Relaxed structures from a DFT study of the aqueous cleavage of the Si-F bond of SiH(SiH3)2-F (a cluster model of silicon after a halogen's etch) by water; 3 further explicit waters

They can include metastable forms and fragments. Learned potentials proposed many of the starting structures.

The reactants' complex (1 F, 15 H, 4 O and 3 Si atoms, singlet), relaxed in B3LYP-D4 in a continuum of water:
23
pbc="F F F"
Si 1.497 2.487 -0.976
Si 2.176 0.236 -0.957
Si 0.53 -1.332 -1.557
F 3.312 0.131 -2.176
O -3.055 -1.205 1.109
O 0.491 0.334 1.098
O -0.62 -2.002 2.121
O -1.996 1.289 0.683
H 2.221 3.238 -2.038
H 1.775 3.143 0.329
H 0.041 2.584 -1.253
H 2.967 -0.142 0.237
H 0.752 -1.783 -2.958
H 0.579 -2.527 -0.674
H -0.826 -0.734 -1.47
H -3.244 -1.688 0.29
H -2.214 -1.598 1.451
H -2.078 1.544 -0.249
H 0.908 0.826 1.822
H -0.23 -2.765 1.667
H -0.12 -1.222 1.783
H -2.469 0.423 0.76
H -0.397 0.763 0.959

The products' complex (1 F, 15 H, 4 O and 3 Si atoms, singlet), relaxed in B3LYP-D4 in a continuum of water:
23
pbc="F F F"
Si 0.662 -2.038 0.715
Si 1.665 0.091 0.638
Si 1.253 1.281 2.62
F -1.855 -1.286 -2.464
O 1.062 1.005 -0.623
O 0.634 -0.264 -2.918
O -1.436 2.101 -0.33
O -2.774 -0.183 -0.538
H 1.297 -2.846 1.792
H 0.822 -2.762 -0.574
H -0.792 -1.927 1.012
H 3.137 -0.095 0.477
H 1.819 0.531 3.773
H -0.21 1.443 2.831
H 1.875 2.632 2.58
H 0.944 0.542 -1.504
H -2.246 -0.82 -1.628
H 1.256 -0.998 -3.045
H -0.243 -0.691 -2.798
H -0.502 1.789 -0.414
H -1.487 2.516 0.546
H -2.588 -0.708 0.258
H -2.295 0.688 -0.406

An intermediate (1 F, 15 H, 4 O and 3 Si atoms, singlet), relaxed in B3LYP-D4 in a continuum of water:
23
pbc="F F F"
Si -1.333 2.409 -1.159
Si 0.655 1.257 -0.64
Si 1.855 0.172 -2.352
F 1.649 2.729 -0.762
O -1.852 -0.361 1.816
O -0.34 -2.002 2.921
O -0.36 -0.337 -0.355
O 0.957 -2.294 0.816
H -2.192 1.61 -2.082
H -1.134 3.744 -1.794
H -2.152 2.639 0.069
H 1.068 1.094 0.78
H 2.828 -0.808 -1.783
H 0.944 -0.616 -3.234
H 2.637 1.084 -3.236
H -1.041 -1.293 2.547
H -1.837 0.524 2.213
H -0.821 -2.817 3.15
H 0.276 -2.201 2.075
H -1.337 -0.288 0.95
H -0.861 -0.654 -1.123
H 0.503 -1.559 0.292
H 1.889 -2.033 0.891
